Relaxed structures from a DFT study of these cases:
- Ge on Ga's site with added H near the interface of amorphous SiO2 on amorphous InGaZnO4
- Ge on Ga's site near the interface of amorphous SiO2 on amorphous InGaZnO4

They can include metastable forms and reference structures, such as a clean host or a free molecule. Learned potentials proposed many of the starting structures, and made any amorphous part.

A periodic cell (Ga19GeHIn20O150Si35Zn20), relaxed in r2SCAN:
246
Lattice="11 0 0 0 11 0 0 0 26.3236" pbc="T T T"
O 6.879 4.561 0.008
Si 9.32 10.097 0.106
O 4.752 10.309 0.058
O 7.628 9.984 0.168
O 6.723 1.91 0.413
O 9.762 0.568 0.452
O 1.544 7.492 0.52
Zn 8.845 2.17 0.629
O 4.639 3.771 0.573
Zn 0.45 5.795 0.598
Ga 6.284 0.172 0.722
O 2.157 2.532 0.728
O 2.099 10.453 0.809
In 5.403 5.817 0.933
O 9.546 6.043 1
O 6.65 7.485 1.156
O 10 9.05 1.174
In 8.639 7.586 1.919
Ga 0.912 8.735 1.907
Zn 2.998 3.901 1.982
In 1.886 1.027 2.192
O 9.045 3.264 2.198
O 1.059 4.759 2.217
O 6.058 10.802 2.484
O 4.306 5.428 2.685
Zn 4.615 9.398 2.688
O 2.698 8.474 2.831
Ga 10.683 3.646 2.894
O 10.949 7.495 3.099
O 0.725 10.268 3.136
O 6 2.875 3.162
O 0.448 2.044 3.331
O 3.508 10.948 3.313
O 3.137 2.553 3.435
Zn 7.857 2.529 3.493
Zn 3.655 7.013 3.744
O 8.166 8.573 3.687
Ga 5.564 4.542 3.793
O 7.028 5.655 3.932
Zn 0.795 5.931 3.929
Zn 7.408 10.317 3.857
In 5.031 1.23 3.99
Ga 2.242 9.867 4.147
O 8.556 0.856 4.233
O 5.13 8.24 4.235
O 10.356 4.555 4.538
In 10.641 0.639 4.66
In 9.968 8.205 4.809
Zn 6.834 7.434 4.863
O 2.421 6.159 4.95
Ga 2.551 2.23 5.165
O 6.158 10.911 5.262
O 1.751 0.575 5.383
In 8.397 4.974 5.43
O 4.77 4.605 5.454
O 7.295 3.18 5.569
O 2.645 9.031 5.702
O 10.559 9.877 5.781
O 4.258 1.911 5.9
O 8.606 6.993 5.877
Zn 5.028 9.345 5.937
O 0.213 7.035 6.127
In 7.938 1.27 6.35
O 10.109 1.883 6.321
O 1.857 3.58 6.259
Ga 3.155 4.983 6.287
Zn 10.86 3.683 6.386
Ga 1.926 7.541 6.525
Ga 5.632 3.508 6.724
O 6.213 7.959 6.888
In 1.982 10.5 7.245
O 9.441 4.823 7.356
O 3.087 6.412 7.441
Ga 10.025 6.668 7.533
O 8.13 10.539 7.494
Ga 4.505 0.965 7.641
O 6.137 1.83 7.577
O 4.254 10.142 7.558
O 6.573 4.925 7.655
Zn 10.012 9.893 7.653
O 3.988 3.9 7.894
Ga 7.512 8.829 7.858
O 2.745 1.27 8.169
Zn 5.581 6.591 8.23
O 1.629 8.624 8.199
O 9.226 8.173 8.283
Zn 10.354 1.689 8.373
O 0.322 0.021 8.467
O 8.491 2.277 8.45
Ga 2.379 3.029 8.458
O 0.543 3.295 8.727
Ga 7.925 4.081 8.675
O 0.382 6.178 8.797
Ga 6.842 1.439 9.344
In 2.338 6.938 9.411
O 4.426 7.583 9.493
O 6.851 9.04 9.577
O 5.049 0.701 9.656
Ga 10.735 4.713 9.673
In 4.786 9.589 9.711
Zn 4.832 4.058 9.828
O 6.602 3.259 9.909
O 8.889 4.944 10.031
Zn 0.982 9.608 9.973
O 3.125 3.004 10.242
O 6.382 6.035 10.447
O 3.545 5.525 10.578
O 2.904 10.093 10.737
O 7.705 0.63 10.758
In 8.42 9.564 10.826
O 10.369 10.266 10.841
In 3.209 1.099 10.991
O 1.468 7.972 11.092
O 0.562 4.933 11.317
Ga 4.858 6.692 11.324
O 9.828 2.445 11.36
Ge 7.892 5.945 11.429
O 9.173 7.231 11.446
Zn 2.389 4.251 11.527
In 7.787 2.539 11.739
Ga 10.638 0.836 11.801
O 1.33 1.53 11.968
O 4.805 8.444 12.063
O 5.77 2.49 12.347
In 0.209 6.871 12.338
O 7.779 4.497 12.508
Zn 10.538 3.809 12.574
H 7.177 6.767 12.665
In 2.747 8.891 12.733
O 7.605 9.409 12.738
O 3.664 1.113 13.074
O 4.626 5.661 13.067
O 9.961 0.014 13.379
O 2.242 6.816 13.382
Si 5.177 1.521 13.545
O 2.503 4.128 13.454
Zn 8.491 7.839 13.505
Ga 5.792 9.186 13.538
O 5.993 0.107 13.624
O 10.238 5.482 13.618
Zn 7.965 0.13 13.672
O 10.387 8.342 13.653
O 1.382 10.08 13.755
In 6.07 4.191 13.874
Si 3.175 5.577 13.893
In 1.927 2.02 13.974
O 8.252 2.042 13.954
O 10.879 2.677 14.112
Si 10.841 9.826 14.121
O 4.09 9.229 14.5
O 6.716 8.047 14.703
O 5.217 2.518 14.79
Si 9.481 2.513 14.93
Si 9.764 5.423 15.164
O 6.35 5.411 15.425
O 8.684 6.636 15.393
O 9.067 3.995 15.474
O 3.443 5.618 15.487
Si 7.048 6.798 15.687
O 10.348 9.98 15.676
O 2.164 1.958 15.945
O 0.043 5.621 16.115
Si 4.1 9.678 16.075
O 9.746 1.519 16.174
O 5.374 10.656 16.251
O 7.903 10.756 16.477
O 2.772 10.454 16.561
Si 9.511 10.982 16.628
Si 3.605 5.096 17.017
Si 2.503 0.965 17.14
O 4.44 3.734 17.064
O 4.366 8.435 17.059
Si 6.518 0.183 17.24
O 6.751 7.243 17.212
O 6.348 1.782 17.431
O 2.1 4.901 17.616
Si 0.589 5.476 17.617
Si 4.986 2.518 17.95
Si 5.309 7.449 17.922
O 3.811 1.409 18.012
O 4.425 6.103 17.994
O 1.286 0.939 18.205
O 0.586 6.974 18.246
O 9.953 10.748 18.154
O 10.595 4.535 18.49
O 6.445 10.494 18.708
Si 10.935 0.704 19.025
O 10.083 2.059 19.274
O 5.361 3.085 19.43
O 5.715 8.055 19.38
O 2.599 8.104 19.584
Si 1.154 7.374 19.691
Si 10.344 3.566 19.76
Si 5.851 9.598 19.906
O 4.325 9.966 20.334
O 0.283 0.027 20.441
O 3.121 4.008 20.431
O 0.156 8.391 20.461
O 1.337 6.026 20.555
O 0.654 3.511 20.695
Si 4.702 3.847 20.672
O 9.113 4.101 20.696
O 5.267 5.357 20.871
Si 3.32 8.818 20.856
Si 1.775 4.577 21.089
Si 0.595 9.712 21.307
O 6.712 9.791 21.254
O 4.033 7.652 21.747
O 2.161 9.56 21.703
O 4.95 3.012 22.035
Si 5.012 6.408 22.073
Si 8.818 3.964 22.281
O 6.475 6.97 22.425
O 7.533 3.032 22.538
O 1.927 4.73 22.685
O 10.808 9.814 22.693
Si 6.738 10.368 22.785
O 6.06 0.835 22.891
O 8.893 8.041 22.861
Si 6.099 2.434 23.006
O 10.151 3.425 23.018
O 8.532 5.41 23.022
O 8.319 10.608 23.107
Si 7.845 6.882 23.23
O 4.381 5.569 23.34
Si 9.427 9.482 23.412
O 6.073 9.364 23.841
Si 2.925 5.069 23.895
O 5.772 2.9 24.527
Si 10.566 3.44 24.588
O 2.364 6.355 24.725
O 0.738 2.355 24.825
O 2.969 3.706 24.787
O 7.569 6.921 24.839
O 9.712 9.447 24.995
O 2.995 0.937 25.13
O 2.83 9.095 25.08
O 10.904 4.932 25.183
O 9.133 3.172 25.345
Si 2.247 2.382 25.433
In 8.704 5.272 25.644
In 6.184 8.462 25.645
Si 2.748 7.584 25.712
Si 3.151 10.487 25.897
Si 5.945 3.226 26.101
O 4.302 7.294 26.198

A periodic cell (Ga19GeHIn20O150Si35Zn20, charge +1, net moment 1 μB), relaxed in r2SCAN:
246
Lattice="11 0 0 0 11 0 0 0 26.3236" pbc="T T T"
Si 9.321 10.101 0.121
O 4.731 10.293 0.093
O 7.628 9.992 0.188
O 6.727 1.908 0.416
O 9.779 0.562 0.496
O 1.543 7.48 0.508
Zn 8.844 2.162 0.601
O 4.644 3.76 0.574
Zn 0.454 5.785 0.573
Ga 6.274 0.173 0.721
O 2.132 2.525 0.717
O 2.068 10.433 0.802
In 5.403 5.815 0.915
O 9.551 6.018 0.996
O 6.647 7.483 1.153
O 9.999 9.037 1.173
Zn 2.996 3.895 1.945
In 8.638 7.567 1.903
Ga 0.891 8.735 1.88
In 1.846 1.02 2.171
O 9.061 3.239 2.188
O 1.06 4.754 2.211
O 6.03 10.822 2.489
Zn 4.569 9.411 2.621
O 4.282 5.438 2.666
O 2.664 8.474 2.82
Ga 10.688 3.64 2.883
O 10.936 7.492 3.095
O 0.688 10.27 3.138
O 6.008 2.885 3.175
O 3.472 10.951 3.304
O 0.483 2.067 3.402
O 3.147 2.56 3.409
Zn 7.854 2.505 3.457
Zn 3.636 7.018 3.717
O 8.155 8.572 3.673
Ga 5.536 4.551 3.767
Zn 7.385 10.315 3.829
O 7.003 5.666 3.901
Zn 0.793 5.931 3.89
In 5 1.243 3.959
Ga 2.216 9.86 4.13
O 8.531 0.85 4.233
O 5.1 8.272 4.2
O 10.341 4.554 4.532
In 10.603 0.619 4.656
Zn 6.808 7.452 4.784
In 9.955 8.198 4.799
O 2.398 6.172 4.959
Ga 2.481 2.221 5.101
O 6.16 10.951 5.275
O 1.706 0.565 5.385
O 4.746 4.625 5.437
In 8.383 4.983 5.366
O 7.27 3.195 5.63
O 2.617 9.037 5.697
O 10.495 9.87 5.813
O 4.197 1.909 5.87
O 8.574 7.004 5.892
Zn 5.005 9.384 5.883
O 0.204 7.034 6.138
O 1.798 3.557 6.248
O 10.037 1.837 6.344
Zn 10.789 3.633 6.339
Ga 3.108 4.949 6.25
In 7.855 1.216 6.35
Ga 1.93 7.532 6.509
Ga 5.615 3.525 6.692
O 6.148 7.977 6.853
In 1.908 10.489 7.228
O 9.374 4.804 7.35
O 3.173 6.42 7.419
Ga 10.01 6.633 7.512
O 4.232 10.15 7.534
Ga 4.444 0.98 7.566
O 6.059 1.862 7.609
O 8.03 10.493 7.611
O 6.44 4.949 7.725
Zn 9.941 9.863 7.671
O 3.909 3.886 7.849
Ga 7.517 8.725 7.795
Zn 5.218 6.597 7.925
O 2.704 1.233 8.195
O 1.646 8.598 8.205
O 9.197 8.105 8.327
Zn 10.279 1.647 8.369
Ga 2.314 3.001 8.406
O 8.417 2.277 8.479
O 0.262 10.976 8.488
Ga 7.892 4.095 8.592
O 0.484 3.229 8.735
O 0.398 6.129 8.771
Ga 6.758 1.532 9.377
In 2.315 6.941 9.431
O 4.428 7.595 9.499
In 4.627 9.62 9.646
O 5.017 0.687 9.697
Zn 4.773 4.06 9.72
Ga 10.784 4.671 9.673
O 6.873 8.898 9.67
O 6.578 3.364 9.969
O 8.903 4.946 9.992
H 6.752 7.968 10.043
Zn 0.931 9.62 9.981
O 3.081 3.026 10.201
O 3.597 5.527 10.587
O 6.548 6.469 10.701
O 2.81 10.117 10.739
O 7.618 0.72 10.793
In 8.396 9.795 10.919
O 10.369 10.348 10.91
In 3.152 1.126 10.955
O 1.422 7.972 11.113
O 0.581 4.944 11.322
Ge 8.033 5.802 11.335
O 9.789 2.496 11.441
Ga 4.825 6.715 11.39
Zn 2.421 4.248 11.537
In 7.768 2.588 11.843
O 9.08 7.128 11.775
Ga 10.642 0.903 11.897
O 1.318 1.641 12.004
O 4.762 8.495 12.055
O 5.769 2.508 12.433
In 0.257 6.854 12.432
Zn 10.676 3.784 12.631
O 7.663 4.623 12.577
In 2.727 8.958 12.745
O 7.631 9.447 12.814
O 3.652 1.047 13.029
O 4.625 5.686 13.11
O 9.934 0.038 13.449
O 2.256 6.853 13.419
O 2.501 4.151 13.469
Ga 5.784 9.163 13.527
Si 5.134 1.475 13.562
Zn 8.579 7.912 13.598
O 5.99 0.093 13.669
O 10.315 5.438 13.673
O 10.473 8.384 13.705
O 1.398 10.199 13.772
Zn 7.945 0.155 13.896
Si 3.166 5.599 13.928
In 1.97 1.992 14.028
O 8.242 2.093 14.035
In 5.938 4.144 13.964
O 10.898 2.634 14.158
Si 10.873 9.883 14.173
O 6.689 7.735 14.398
O 4.11 9.2 14.52
O 5.056 2.451 14.823
Si 9.506 2.531 14.996
Si 9.816 5.429 15.211
O 8.703 6.63 15.389
O 6.432 5.259 15.53
O 3.478 5.611 15.51
O 9.137 4.01 15.559
Si 7.049 6.705 15.62
O 10.401 10.004 15.734
O 2.131 2.002 16.003
O 0.088 5.688 16.148
Si 4.088 9.67 16.093
O 9.757 1.531 16.233
O 5.412 10.58 16.274
O 7.923 10.765 16.421
O 2.775 10.496 16.513
Si 9.533 10.993 16.673
O 6.695 7.371 17.042
O 4.426 3.715 17.085
Si 3.627 5.095 17.05
O 4.268 8.433 17.101
Si 6.541 0.17 17.243
Si 2.495 0.975 17.166
O 6.34 1.766 17.406
O 2.126 4.949 17.655
Si 0.611 5.516 17.657
Si 5.308 7.478 17.887
O 3.815 1.389 18.032
Si 4.989 2.502 17.966
O 4.503 6.089 17.987
O 1.279 0.889 18.226
O 9.919 10.751 18.208
O 0.587 7.007 18.29
O 10.612 4.549 18.492
O 6.521 10.501 18.714
Si 10.929 0.704 19.066
O 10.094 2.073 19.277
O 5.789 8.058 19.328
O 5.384 3.072 19.436
O 2.624 8.105 19.604
Si 1.174 7.39 19.733
Si 10.358 3.58 19.764
Si 5.908 9.588 19.899
O 4.377 9.953 20.304
O 3.142 4.017 20.407
O 0.278 0.044 20.487
O 0.191 8.409 20.51
O 1.354 6.029 20.574
O 0.674 3.513 20.686
Si 4.718 3.847 20.674
O 9.126 4.12 20.691
O 5.288 5.355 20.877
Si 3.359 8.831 20.861
Si 1.798 4.573 21.086
Si 0.635 9.734 21.347
O 6.753 9.768 21.254
O 4.073 7.663 21.747
O 2.213 9.602 21.702
O 4.946 3.008 22.036
Si 5.038 6.407 22.08
Si 8.826 3.975 22.275
O 6.501 6.971 22.429
O 7.529 3.059 22.529
O 1.958 4.704 22.681
O 10.864 9.816 22.743
Si 6.777 10.373 22.777
O 6.091 0.836 22.855
O 8.921 8.053 22.865
Si 6.108 2.434 22.995
O 10.157 3.416 23
O 8.561 5.42 23.028
O 8.358 10.621 23.089
Si 7.874 6.893 23.232
O 4.399 5.569 23.344
Si 9.457 9.492 23.421
O 6.109 9.386 23.849
Si 2.944 5.057 23.894
O 5.774 2.876 24.523
Si 10.572 3.428 24.569
O 2.369 6.342 24.717
O 0.743 2.34 24.801
O 2.98 3.696 24.791
O 7.592 6.93 24.841
O 9.707 9.462 25.008
O 2.996 0.924 25.137
O 2.826 9.087 25.073
O 10.91 4.917 25.17
O 9.137 3.158 25.323
Si 2.246 2.372 25.421
In 8.711 5.261 25.628
In 6.199 8.458 25.638
Si 2.748 7.573 25.701
Si 3.136 10.472 25.899
Si 5.947 3.219 26.092
O 4.304 7.293 26.188
O 6.877 4.558 26.31

A periodic cell (Ga19GeHIn20O150Si35Zn20, charge +2), relaxed in r2SCAN:
246
Lattice="11 0 0 0 11 0 0 0 26.3236" pbc="T T T"
O 6.885 4.55 -0.001
Si 9.329 10.106 0.13
O 4.722 10.277 0.138
O 7.635 9.982 0.208
O 6.729 1.902 0.433
O 9.781 0.561 0.54
O 1.554 7.47 0.52
Zn 8.848 2.163 0.593
O 4.652 3.755 0.589
Zn 0.452 5.785 0.575
Ga 6.279 0.164 0.73
O 2.134 2.517 0.731
O 2.054 10.411 0.817
In 5.407 5.809 0.907
O 9.545 6.017 0.999
O 6.632 7.49 1.165
O 10.014 9.034 1.175
Zn 3.01 3.886 1.943
In 8.629 7.581 1.873
Ga 0.909 8.744 1.867
In 1.846 1.013 2.175
O 9.082 3.229 2.195
O 1.068 4.75 2.22
O 6.037 10.825 2.505
Zn 4.573 9.414 2.611
O 4.298 5.439 2.674
O 2.691 8.476 2.825
Ga 10.703 3.635 2.893
O 10.969 7.496 3.096
O 6.022 2.877 3.199
O 0.696 10.268 3.152
O 3.475 10.955 3.314
O 0.508 2.072 3.435
Zn 7.864 2.486 3.433
O 3.164 2.566 3.422
Zn 3.655 7.018 3.721
O 8.165 8.572 3.661
Ga 5.54 4.544 3.773
Zn 7.395 10.314 3.834
O 7.007 5.656 3.913
Zn 0.815 5.932 3.881
In 5.003 1.239 3.97
Ga 2.226 9.852 4.133
O 8.537 0.852 4.245
O 5.116 8.277 4.219
O 10.349 4.55 4.543
In 10.611 0.615 4.664
Zn 6.824 7.451 4.774
In 9.966 8.19 4.781
O 2.411 6.172 4.966
Ga 2.48 2.216 5.103
O 6.175 10.953 5.289
O 1.708 0.561 5.406
O 4.752 4.622 5.445
In 8.39 4.975 5.363
O 7.274 3.2 5.659
O 2.62 9.036 5.705
O 10.469 9.865 5.805
O 4.196 1.901 5.881
O 8.583 6.995 5.872
Zn 5.024 9.384 5.897
O 0.21 7.037 6.135
O 1.804 3.553 6.258
Zn 10.794 3.629 6.347
Ga 3.115 4.947 6.255
In 7.859 1.22 6.358
O 10.04 1.834 6.354
Ga 1.935 7.527 6.508
Ga 5.619 3.527 6.704
O 6.166 7.986 6.882
In 1.925 10.484 7.239
O 9.373 4.807 7.351
O 3.178 6.419 7.425
Ga 10.013 6.633 7.501
O 4.241 10.148 7.545
Ga 4.449 0.977 7.574
O 6.061 1.863 7.621
O 8.039 10.504 7.627
O 6.433 4.956 7.743
Zn 9.95 9.86 7.667
Ga 7.523 8.741 7.825
O 3.909 3.885 7.853
Zn 5.222 6.604 7.934
O 2.711 1.229 8.212
O 1.643 8.596 8.203
O 9.204 8.104 8.315
Zn 10.279 1.644 8.378
Ga 2.314 2.999 8.402
O 8.42 2.281 8.486
O 0.268 10.973 8.485
Ga 7.889 4.097 8.6
O 0.485 3.232 8.732
O 0.406 6.126 8.759
Ga 6.76 1.537 9.388
In 2.316 6.95 9.431
O 4.431 7.605 9.498
O 5.021 0.681 9.707
Zn 4.774 4.057 9.726
Ga 10.783 4.676 9.669
O 6.896 8.906 9.704
In 4.633 9.622 9.671
O 6.576 3.367 9.972
O 8.903 4.957 9.987
Zn 0.921 9.623 9.989
H 6.767 7.974 10.069
O 3.079 3.032 10.198
O 3.595 5.536 10.576
O 6.543 6.468 10.699
O 2.803 10.118 10.732
O 7.615 0.723 10.8
In 3.136 1.129 10.947
O 10.353 10.364 10.898
In 8.39 9.81 10.985
O 1.416 7.975 11.105
O 0.579 4.951 11.313
Ge 8.028 5.802 11.337
O 9.782 2.505 11.436
Ga 4.824 6.714 11.399
Zn 2.42 4.255 11.535
O 9.068 7.135 11.773
Ga 10.63 0.913 11.91
In 7.767 2.577 11.872
O 1.309 1.644 11.993
O 4.758 8.501 12.047
O 5.762 2.51 12.431
In 0.256 6.858 12.434
Zn 10.675 3.792 12.629
O 7.66 4.623 12.574
In 2.725 8.964 12.755
O 7.629 9.442 12.86
O 3.642 1.042 13.012
O 4.619 5.683 13.1
O 9.908 0.032 13.439
O 2.258 6.858 13.407
O 2.491 4.157 13.461
Ga 5.775 9.157 13.54
Si 5.122 1.47 13.553
Zn 8.575 7.892 13.619
O 5.98 0.091 13.658
O 10.316 5.445 13.67
O 10.47 8.386 13.694
O 1.382 10.21 13.749
Si 3.161 5.601 13.926
Zn 7.923 0.147 13.995
In 1.968 1.993 14.026
O 8.233 2.092 14.043
In 5.925 4.136 13.974
O 10.889 2.624 14.14
Si 10.861 9.887 14.165
O 6.657 7.706 14.386
O 4.097 9.199 14.516
O 5.029 2.444 14.814
Si 9.505 2.536 14.995
Si 9.815 5.437 15.211
O 8.691 6.633 15.373
O 6.436 5.24 15.537
O 3.48 5.608 15.503
O 9.141 4.014 15.552
Si 7.033 6.695 15.619
O 10.394 10.007 15.725
O 2.119 2.005 15.997
Si 4.079 9.669 16.096
O 9.763 1.535 16.228
O 0.079 5.705 16.151
O 5.412 10.569 16.262
O 7.917 10.782 16.385
O 2.768 10.502 16.501
Si 9.532 10.998 16.67
Si 3.62 5.092 17.049
O 6.682 7.369 17.034
O 4.421 3.713 17.079
O 4.258 8.432 17.1
Si 6.534 0.168 17.237
Si 2.483 0.978 17.163
O 6.327 1.762 17.399
O 2.117 4.946 17.644
Si 0.605 5.519 17.663
Si 5.299 7.477 17.889
O 3.803 1.39 18.028
Si 4.979 2.501 17.968
O 4.496 6.087 17.983
O 1.261 0.887 18.213
O 9.9 10.755 18.206
O 0.589 7.007 18.3
O 10.605 4.549 18.491
O 6.531 10.49 18.702
Si 10.916 0.705 19.066
O 10.083 2.075 19.278
O 5.788 8.056 19.325
O 5.378 3.072 19.435
O 2.627 8.099 19.613
Si 1.177 7.386 19.745
Si 10.353 3.582 19.766
Si 5.91 9.586 19.895
O 4.379 9.954 20.296
O 3.141 4.016 20.411
O 0.272 0.042 20.482
O 0.194 8.408 20.52
O 1.354 6.026 20.587
O 0.673 3.508 20.684
Si 4.718 3.851 20.675
O 9.128 4.128 20.701
O 5.285 5.361 20.878
Si 3.361 8.836 20.863
Si 1.796 4.566 21.091
Si 0.636 9.737 21.348
O 6.751 9.766 21.255
O 2.216 9.611 21.702
O 4.08 7.674 21.756
O 4.952 3.018 22.041
Si 5.037 6.411 22.083
Si 8.832 3.978 22.284
O 6.502 6.968 22.442
O 7.536 3.063 22.543
O 1.956 4.685 22.689
O 10.865 9.824 22.745
Si 6.774 10.376 22.776
O 6.09 0.84 22.851
O 8.924 8.055 22.884
Si 6.111 2.436 22.997
O 10.165 3.418 23.006
O 8.566 5.419 23.054
O 8.354 10.622 23.093
Si 7.876 6.895 23.242
O 4.396 5.57 23.348
Si 9.46 9.501 23.424
Si 2.945 5.046 23.896
O 6.101 9.4 23.859
O 5.777 2.868 24.532
Si 10.578 3.421 24.573
O 2.366 6.326 24.727
O 0.745 2.331 24.816
O 2.985 3.688 24.804
O 7.59 6.933 24.855
O 9.715 9.486 25.014
O 2.829 9.077 25.085
O 2.998 0.912 25.165
O 10.913 4.907 25.186
O 9.138 3.152 25.323
Si 2.249 2.364 25.43
In 8.715 5.256 25.618
In 6.196 8.453 25.633
Si 2.752 7.559 25.703
Si 3.133 10.457 25.916
Si 5.952 3.212 26.097
O 4.309 7.282 26.187

A periodic cell (Ga19GeHIn20O150Si35Zn20, charge +2), relaxed in r2SCAN:
246
Lattice="11 0 0 0 11 0 0 0 26.3236" pbc="T T T"
O 6.893 4.552 0.016
Si 9.338 10.104 0.117
O 4.747 10.293 0.107
O 7.644 9.977 0.2
O 6.737 1.902 0.439
O 9.786 0.568 0.491
O 1.571 7.485 0.517
Zn 8.856 2.167 0.587
O 4.657 3.756 0.594
Zn 0.458 5.808 0.567
Ga 6.294 0.162 0.736
O 2.16 2.517 0.739
O 2.088 10.416 0.826
In 5.408 5.815 0.905
O 9.552 6.043 0.995
O 6.625 7.504 1.163
O 10.026 9.053 1.18
In 8.623 7.603 1.863
Ga 0.947 8.759 1.867
Zn 3.027 3.889 1.958
In 1.902 1.018 2.193
O 9.091 3.245 2.181
O 1.091 4.756 2.193
O 6.072 10.811 2.513
O 4.319 5.442 2.679
Zn 4.637 9.401 2.671
O 2.76 8.48 2.83
Ga 10.728 3.632 2.857
O 0.025 7.51 3.087
O 6.042 2.871 3.202
O 0.752 10.267 3.16
O 3.524 10.964 3.335
O 0.511 2.06 3.384
Zn 7.891 2.483 3.433
O 3.184 2.577 3.459
Zn 3.708 7.022 3.748
O 8.187 8.56 3.669
Ga 5.565 4.544 3.771
Zn 7.444 10.312 3.842
O 7.025 5.661 3.915
Zn 0.862 5.936 3.856
In 5.047 1.237 4.008
Ga 2.279 9.848 4.138
O 8.579 0.855 4.237
O 5.165 8.27 4.288
O 10.396 4.556 4.505
In 10.661 0.622 4.655
Zn 6.874 7.446 4.844
In 10 8.188 4.765
O 2.442 6.177 4.962
Ga 2.55 2.23 5.159
In 8.431 4.951 5.322
O 6.229 10.952 5.302
O 1.75 0.586 5.431
O 4.775 4.61 5.443
O 7.322 3.18 5.641
O 2.65 9.054 5.718
O 10.443 9.881 5.779
O 4.252 1.907 5.938
O 8.636 6.955 5.856
Zn 5.105 9.387 5.966
O 0.237 7.042 6.123
O 10.112 1.865 6.327
O 1.864 3.575 6.306
Zn 10.863 3.653 6.283
Ga 3.162 4.984 6.274
In 7.919 1.204 6.354
Ga 1.955 7.543 6.497
Ga 5.649 3.519 6.697
O 6.24 8.008 6.972
O 9.445 4.783 7.317
In 2.015 10.508 7.264
O 3.197 6.456 7.426
Ga 10.004 6.652 7.468
O 6.122 1.882 7.628
O 4.276 10.157 7.587
Ga 4.511 0.983 7.672
O 6.509 4.932 7.703
Zn 9.985 9.863 7.652
O 8.079 10.549 7.688
O 3.984 3.949 7.905
Zn 5.283 6.622 8.002
Ga 7.524 8.797 8.026
O 1.617 8.622 8.188
O 2.762 1.278 8.288
Zn 10.387 1.674 8.332
O 9.243 8.124 8.311
O 8.506 2.25 8.447
Ga 2.399 3.066 8.46
Ga 7.977 4.051 8.487
O 0.324 10.987 8.457
O 0.567 3.25 8.835
O 0.369 6.159 8.766
Ga 6.856 1.545 9.361
In 2.26 7.017 9.413
O 4.404 7.613 9.519
O 5.085 0.701 9.693
Ga 10.777 4.708 9.673
Zn 4.903 4.138 9.778
O 6.948 8.94 9.822
In 4.821 9.6 9.751
O 8.866 4.968 9.931
O 6.711 3.337 10.001
Zn 0.938 9.683 9.982
O 3.216 3.098 10.258
O 6.068 5.809 10.533
O 3.286 5.669 10.671
O 2.873 10.134 10.722
O 7.585 0.757 10.84
In 3.186 1.152 10.902
O 10.362 10.446 10.862
H 7.661 7.65 11.018
In 8.392 9.917 10.984
O 1.384 8.054 11.144
Ge 7.651 5.44 11.159
O 0.486 4.991 11.361
Ga 4.658 6.727 11.355
O 9.731 2.54 11.453
Zn 2.327 4.222 11.544
O 8.239 7.089 11.595
Ga 10.646 0.983 11.883
O 1.332 1.706 11.956
In 7.723 2.48 11.972
O 4.781 8.49 12.046
O 5.688 2.5 12.454
In 0.432 6.842 12.53
Zn 10.51 3.872 12.637
O 7.642 4.532 12.631
In 2.75 9.072 12.711
O 7.629 9.464 12.888
O 3.588 0.982 13.014
O 4.589 5.665 13.104
O 9.877 0.074 13.384
O 2.419 4.206 13.487
O 2.297 6.922 13.493
O 10.324 8.386 13.48
Ga 5.771 9.159 13.542
Si 5.053 1.445 13.565
O 10.169 5.57 13.635
Zn 8.466 7.822 13.587
O 5.952 0.095 13.664
O 1.305 10.144 13.722
In 1.949 2.061 14.005
In 5.842 4.11 14.004
Si 3.16 5.614 13.951
Zn 7.895 0.118 14.06
O 8.193 2.067 14.107
O 10.854 2.676 14.107
Si 10.766 9.86 14.058
O 6.61 7.688 14.402
O 4.084 9.218 14.501
O 4.921 2.42 14.825
Si 9.498 2.533 14.999
Si 9.761 5.465 15.217
O 8.646 6.653 15.434
O 9.13 4.019 15.542
O 6.43 5.213 15.539
O 3.489 5.604 15.523
Si 6.985 6.683 15.642
O 10.273 9.923 15.621
O 2.071 2.025 15.981
O 0.062 5.704 16.117
Si 4.053 9.678 16.081
O 9.806 1.495 16.191
O 5.396 10.562 16.267
O 7.894 10.799 16.369
O 2.746 10.526 16.463
Si 9.523 10.961 16.619
O 6.616 7.355 17.048
Si 2.462 0.996 17.137
O 4.426 3.729 17.098
Si 3.594 5.088 17.069
O 4.207 8.439 17.088
Si 6.514 0.173 17.235
O 6.314 1.768 17.389
O 2.081 4.909 17.624
Si 0.577 5.502 17.641
Si 5.236 7.488 17.9
O 3.786 1.398 18
Si 4.969 2.502 17.972
O 4.427 6.104 18.016
O 9.922 10.716 18.145
O 1.257 0.889 18.203
O 0.58 6.989 18.28
O 10.569 4.535 18.462
O 6.52 10.498 18.7
Si 10.903 0.685 19.032
O 10.064 2.054 19.242
O 5.745 8.074 19.325
O 5.369 3.05 19.446
O 2.611 8.104 19.594
Si 10.332 3.561 19.742
Si 1.17 7.371 19.727
Si 5.886 9.603 19.896
O 4.354 9.973 20.291
O 0.237 0.013 20.447
O 3.129 3.978 20.417
O 0.178 8.38 20.507
O 1.364 6.007 20.558
O 0.657 3.497 20.652
Si 4.708 3.838 20.683
O 9.115 4.099 20.688
Si 3.342 8.841 20.85
O 5.257 5.358 20.86
Si 1.783 4.547 21.081
O 6.733 9.781 21.249
Si 0.61 9.719 21.328
O 4.066 7.679 21.737
O 2.189 9.608 21.684
O 4.959 3.021 22.053
Si 5.018 6.412 22.067
Si 8.83 3.967 22.278
O 6.486 6.959 22.424
O 7.543 3.041 22.545
O 1.934 4.679 22.68
O 10.841 9.813 22.724
Si 6.761 10.374 22.779
O 6.077 0.837 22.87
O 8.903 8.046 22.872
Si 6.114 2.434 23.01
O 10.171 3.425 23
O 8.553 5.413 23.028
O 8.341 10.613 23.098
Si 7.857 6.883 23.23
O 4.373 5.573 23.327
Si 9.445 9.486 23.419
O 6.089 9.379 23.841
Si 2.926 5.053 23.886
O 5.786 2.878 24.541
Si 10.578 3.435 24.572
O 2.353 6.343 24.709
O 0.746 2.349 24.829
O 2.979 3.702 24.804
O 7.573 6.919 24.843
O 9.714 9.459 25.006
O 2.84 9.088 25.078
O 2.998 0.921 25.159
O 10.909 4.925 25.179
O 9.137 3.167 25.317
Si 2.254 2.374 25.437
In 8.715 5.266 25.626
In 6.189 8.46 25.628
Si 2.758 7.568 25.689
Si 3.152 10.468 25.911
Si 5.96 3.214 26.109
O 4.315 7.275 26.161
